Relaxed crystal structures

BiO(NO3) (Cmme), relaxed in optB86b-vdW:
{"group": "Cmme", "cell": {"a": 5.601, "b": 5.793, "c": 10.217}, "sites": [["Bi", "4g", 0, 0.25, 0.1186], ["O", "4a", 0.25, 0, 0], ["N", "4g", 0, 0.25, 0.6528], ["O", "4g", 0, 0.25, 0.5349], ["O", "8m", 0, 0.4385, 0.7209]]}

BiO(NO3) (Pcca), relaxed in optB86b-vdW:
{"group": "Pcca", "cell": {"a": 5.66, "b": 9.414, "c": 5.675}, "sites": [["Bi", "4c", 0, 0.1309, 0.25], ["N", "4c", 0, 0.6402, 0.25], ["O", "4c", 0, 0.5119, 0.25], ["O", "4d", 0.25, 0, 0.0135], ["O", "8f", 0.1361, 0.2868, 0.8884]]}

Bi3O4(NO3)2 (P2), relaxed in optB86b-vdW:
{"group": "P2", "cell": {"a": 5.658, "b": 5.669, "c": 12.362, "beta": 101.23}, "sites": [["Bi", "1a", 0, 0.964, 0], ["Bi", "1c", 0.5, 0.5111, 0], ["Bi", "2e", 0.615, 0.0153, 0.2141], ["Bi", "2e", 0.1265, 0.4967, 0.2132], ["O", "2e", 0.299, 0.8017, 0.1158], ["O", "2e", 0.8606, 0.214, 0.1034], ["O", "2e", 0.8252, 0.7273, 0.1051], ["O", "2e", 0.3699, 0.2864, 0.1286], ["N", "2e", 0.2054, 0, 0.3931], ["N", "2e", 0.6987, 0.5017, 0.3885], ["O", "2e", 0.2469, 0.0015, 0.4929], ["O", "2e", 0.7444, 0.5037, 0.488], ["O", "2e", 0.3195, 0.1422, 0.3374], ["O", "2e", 0.048, 0.8629, 0.3361], ["O", "2e", 0.8117, 0.3612, 0.3322], ["O", "2e", 0.5371, 0.6383, 0.332]]}

PbBi5O7(NO3)4F (P1), relaxed in optB86b-vdW:
{"group": "P1", "cell": {"a": 5.655, "b": 5.658, "c": 12.461, "alpha": 89.86, "beta": 102.28, "gamma": 91.12}, "sites": [["Pb", "1a", -0.0039, 0.9845, -0.0021], ["Bi", "1a", 0.4984, 0.5173, 0.9891], ["Bi", "1a", 0.6391, -0.0066, 0.215], ["Bi", "1a", 0.1043, 0.5251, 0.2149], ["Bi", "1a", 0.3824, 0.0096, 0.7869], ["Bi", "1a", 0.8853, 0.4956, 0.7866], ["O", "1a", 0.2878, 0.7982, 0.1143], ["O", "1a", 0.8576, 0.2216, 0.11], ["O", "1a", 0.803, 0.7338, 0.1177], ["F", "1a", 0.3596, 0.2843, 0.1314], ["O", "1a", 0.7045, 0.7803, 0.8888], ["O", "1a", 0.158, 0.2268, 0.8946], ["O", "1a", 0.1937, 0.7375, 0.8857], ["O", "1a", 0.6544, 0.2764, 0.8775], ["N", "1a", 0.1999, 0.006, 0.3933], ["N", "1a", 0.6993, 0.5044, 0.3888], ["N", "1a", 0.7965, -0.001, 0.6072], ["N", "1a", 0.2998, 0.5028, 0.6109], ["O", "1a", 0.2412, 0.0062, 0.4923], ["O", "1a", 0.7355, 0.4939, 0.4875], ["O", "1a", 0.7464, -0.0045, 0.5077], ["O", "1a", 0.2504, 0.5067, 0.5117], ["O", "1a", 0.307, 0.1412, 0.3363], ["O", "1a", 0.0326, 0.8585, 0.3375], ["O", "1a", 0.8152, 0.3728, 0.3324], ["O", "1a", 0.5424, 0.6463, 0.3324], ["O", "1a", 0.6893, 0.1396, 0.6631], ["O", "1a", 0.9586, 0.8639, 0.6633], ["O", "1a", 0.1874, 0.3598, 0.6661], ["O", "1a", 0.4652, 0.6397, 0.6679]]}

PbBi5O7(NO3)4F (P1), no spin, relaxed in optB86b-vdW:
{"group": "P1", "cell": {"a": 5.633, "b": 5.64, "c": 12.535, "alpha": 89.36, "beta": 101.85, "gamma": 91.35}, "sites": [["Pb", "1a", 0.9963, 0.9817, 0.9985], ["Bi", "1a", 0.497, 0.5101, 0.9887], ["Bi", "1a", 0.635, 0.9922, 0.2125], ["Bi", "1a", 0.1029, 0.521, 0.2133], ["Bi", "1a", 0.3833, 0.0058, 0.7865], ["Bi", "1a", 0.8835, 0.4972, 0.7862], ["O", "1a", 0.299, 0.7755, 0.1109], ["O", "1a", 0.833, 0.2331, 0.1044], ["O", "1a", 0.8187, 0.7498, 0.1161], ["F", "1a", 0.3233, 0.2527, 0.1239], ["O", "1a", 0.7028, 0.7768, 0.8885], ["O", "1a", 0.1574, 0.2246, 0.895], ["O", "1a", 0.1926, 0.7331, 0.8862], ["O", "1a", 0.6496, 0.2745, 0.8752], ["N", "1a", 0.2004, 0.0017, 0.3924], ["N", "1a", 0.7015, 0.509, 0.3901], ["N", "1a", 0.8008, 1.0028, 0.6074], ["N", "1a", 0.3014, 0.5034, 0.6114], ["O", "1a", 0.2525, 0.0113, 0.4905], ["O", "1a", 0.7371, 0.5028, 0.4881], ["O", "1a", 0.7571, 1.0059, 0.5088], ["O", "1a", 0.252, 0.5083, 0.513], ["O", "1a", 0.3081, 0.8601, 0.3376], ["O", "1a", 0.0341, 0.1341, 0.3355], ["O", "1a", 0.8289, 0.6547, 0.3397], ["O", "1a", 0.5414, 0.379, 0.3282], ["O", "1a", 0.6884, 0.138, 0.6632], ["O", "1a", 0.9623, 0.866, 0.6632], ["O", "1a", 0.187, 0.3612, 0.6671], ["O", "1a", 0.4691, 0.6391, 0.6673]]}

Bi5HgO5(NO3)4F3 (P1), relaxed in optB86b-vdW:
{"group": "P1", "cell": {"a": 5.672, "b": 5.665, "c": 12.603, "alpha": 91.21, "beta": 101.47, "gamma": 91.54}, "sites": [["Hg", "1a", -0.0022, 1.0034, 0.9993], ["Bi", "1a", 0.4495, 0.5423, 0.9832], ["Bi", "1a", 0.6329, -0.0089, 0.2204], ["Bi", "1a", 0.1248, 0.485, 0.22], ["Bi", "1a", 0.361, 1.0114, 0.7836], ["Bi", "1a", 0.8814, 0.5332, 0.7837], ["O", "1a", 0.3038, 0.7515, 0.1164], ["O", "1a", 0.8671, 0.1992, 0.1271], ["F", "1a", 0.8032, 0.6934, 0.1343], ["F", "1a", 0.3753, 0.2643, 0.1341], ["O", "1a", 0.6676, 0.7767, 0.8822], ["O", "1a", 0.1656, 0.2753, 0.8828], ["O", "1a", 0.176, 0.7665, 0.8814], ["F", "1a", 0.6619, 0.2774, 0.8757], ["N", "1a", 0.2026, -0.0037, 0.3917], ["N", "1a", 0.7027, 0.4933, 0.3943], ["N", "1a", 0.7979, 1.0075, 0.6092], ["N", "1a", 0.2925, 0.5132, 0.6045], ["O", "1a", 0.2464, -0.0002, 0.4893], ["O", "1a", 0.7463, 0.4959, 0.4919], ["O", "1a", 0.7574, 0.997, 0.5115], ["O", "1a", 0.253, 0.4987, 0.5064], ["O", "1a", 0.3173, 0.1331, 0.3365], ["O", "1a", 0.0374, 0.8536, 0.3358], ["O", "1a", 0.8133, 0.3527, 0.3381], ["O", "1a", 0.5463, 0.6281, 0.3391], ["O", "1a", 0.6902, 0.1451, 0.664], ["O", "1a", 0.9611, 0.872, 0.6654], ["O", "1a", 0.1788, 0.3802, 0.6613], ["O", "1a", 0.4516, 0.6619, 0.6583]]}

Bi5SbO8(NO3)4 (P2), relaxed in optB86b-vdW:
{"group": "P2", "cell": {"a": 5.612, "b": 5.691, "c": 12.315, "beta": 100.59}, "sites": [["Sb", "1a", 0, 0.942, 0], ["Bi", "1c", 0.5, 0.5202, 0], ["Bi", "2e", 0.6234, 0.0234, 0.21], ["Bi", "2e", 0.1365, 0.5025, 0.2153], ["O", "2e", 0.3018, 0.8259, 0.1112], ["O", "2e", 0.8678, 0.1842, 0.093], ["O", "2e", 0.849, 0.7087, 0.0977], ["O", "2e", 0.3966, 0.3105, 0.1372], ["N", "2e", 0.2094, -0.0008, 0.3925], ["N", "2e", 0.7015, 0.502, 0.3882], ["O", "2e", 0.2467, -0.0006, 0.4924], ["O", "2e", 0.7439, 0.5015, 0.4879], ["O", "2e", 0.3232, 0.143, 0.3372], ["O", "2e", 0.0538, 0.8602, 0.3348], ["O", "2e", 0.8173, 0.3611, 0.3319], ["O", "2e", 0.5435, 0.6415, 0.332]]}

Bi5InO6(NO3)4F2 (P2), relaxed in optB86b-vdW:
{"group": "P2", "cell": {"a": 5.634, "b": 5.677, "c": 12.412, "beta": 101.72}, "sites": [["In", "1a", 0, 0.9817, 0], ["Bi", "1c", 0.5, 0.553, 0], ["Bi", "2e", 0.6436, -0.0007, 0.2132], ["Bi", "2e", 0.0984, 0.5054, 0.2136], ["O", "2e", 0.3057, 0.7951, 0.1053], ["O", "2e", 0.8611, 0.2212, 0.1104], ["O", "2e", 0.8135, 0.735, 0.1187], ["F", "2e", 0.3569, 0.28, 0.1273], ["N", "2e", 0.201, 0.0012, 0.3924], ["N", "2e", 0.7042, 0.5057, 0.3896], ["O", "2e", 0.2484, -0.0031, 0.4918], ["O", "2e", 0.7422, 0.4969, 0.4887], ["O", "2e", 0.3054, 0.1395, 0.3352], ["O", "2e", 0.0351, 0.8592, 0.3371], ["O", "2e", 0.8238, 0.3689, 0.3337], ["O", "2e", 0.5466, 0.6437, 0.3326]]}

Bi5HfO7(NO3)4F (P1), relaxed in optB86b-vdW:
{"group": "P1", "cell": {"a": 5.597, "b": 5.594, "c": 12.468, "alpha": 89.16, "beta": 102.33, "gamma": 90.69}, "sites": [["Hf", "1a", 0.982, 0.987, 0.9931], ["Bi", "1a", 0.5064, 0.5137, 0.9884], ["Bi", "1a", 0.6307, 0.9935, 0.2101], ["Bi", "1a", 0.099, 0.5264, 0.2099], ["Bi", "1a", 0.3844, 0.0036, 0.7908], ["Bi", "1a", 0.897, 0.4903, 0.7909], ["O", "1a", 0.2747, 0.827, 0.106], ["O", "1a", 0.8797, 0.2219, 0.1063], ["O", "1a", 0.8003, 0.7477, 0.1072], ["F", "1a", 0.3804, 0.312, 0.1369], ["O", "1a", 0.7162, 0.7725, 0.8901], ["O", "1a", 0.1659, 0.2158, 0.9028], ["O", "1a", 0.1889, 0.7383, 0.8886], ["O", "1a", 0.6813, 0.2453, 0.8889], ["N", "1a", 0.1964, 0.011, 0.3906], ["N", "1a", 0.6993, 0.5045, 0.386], ["N", "1a", 0.7964, 0.9926, 0.6082], ["N", "1a", 0.3015, 0.5039, 0.614], ["O", "1a", 0.2372, 0.0177, 0.4896], ["O", "1a", 0.7332, 0.4869, 0.4843], ["O", "1a", 0.7432, 0.9876, 0.509], ["O", "1a", 0.2528, 0.5172, 0.5152], ["O", "1a", 0.3062, 0.1452, 0.3321], ["O", "1a", 0.0311, 0.861, 0.3373], ["O", "1a", 0.8178, 0.3746, 0.3292], ["O", "1a", 0.5406, 0.6519, 0.3301], ["O", "1a", 0.6901, 0.135, 0.6639], ["O", "1a", 0.964, 0.8555, 0.6645], ["O", "1a", 0.1861, 0.3551, 0.6672], ["O", "1a", 0.4688, 0.6352, 0.6737]]}

BiO(NO3) (Ibca), relaxed in optB86b-vdW:
{"group": "Ibca", "cell": {"a": 5.655, "b": 5.68, "c": 18.819}, "sites": [["Bi", "8e", 0, 0.25, 0.0655], ["N", "8e", 0, 0.25, 0.82], ["O", "8e", 0, 0.25, 0.7559], ["O", "8d", 0.25, 0.0134, 0], ["O", "16f", 0.1381, 0.8865, 0.1434]]}

BiO(NO3) (P21/m), relaxed in optB86b-vdW:
{"group": "P2_1/m", "cell": {"a": 6.78, "b": 4.234, "c": 6.91, "beta": 106.51}, "sites": [["Bi", "2e", 0.9385, 0.25, 0.7878], ["O", "2e", -0.0226, 0.25, 0.1071], ["O", "2e", 0.6846, 0.75, 0.1236], ["O", "2e", 0.4742, 0.75, 0.3139], ["N", "2e", 0.6509, 0.75, 0.296], ["O", "2e", 0.8072, 0.75, 0.4526]]}

BiO(NO3) (P-1), relaxed in optB86b-vdW:
{"group": "P-1", "cell": {"a": 8.295, "b": 3.915, "c": 5.306, "alpha": 94.58, "beta": 103.55, "gamma": 87.74}, "sites": [["Bi", "2i", 0.8158, 0.2685, 0.9581], ["O", "2i", 1.0662, 0.232, -0.1093], ["O", "2i", 0.6056, 0.7161, 0.1931], ["O", "2i", 0.6386, 0.7364, 0.6165], ["N", "2i", 0.6728, 0.611, 0.4087], ["O", "2i", 0.7821, 0.3632, 0.4248]]}

BiO(NO3) (P21/c), relaxed in optB86b-vdW:
{"group": "P2_1/c", "cell": {"a": 8.177, "b": 3.924, "c": 10.465, "beta": 102.19}, "sites": [["Bi", "4e", 0.8141, 0.2457, 0.9836], ["O", "4e", 0.0652, 0.2486, 0.943], ["O", "4e", 0.6025, 0.7121, 0.0991], ["O", "4e", 0.6372, 0.7366, 0.3126], ["N", "4e", 0.668, 0.6068, 0.2102], ["O", "4e", 0.7718, 0.354, 0.2235]]}
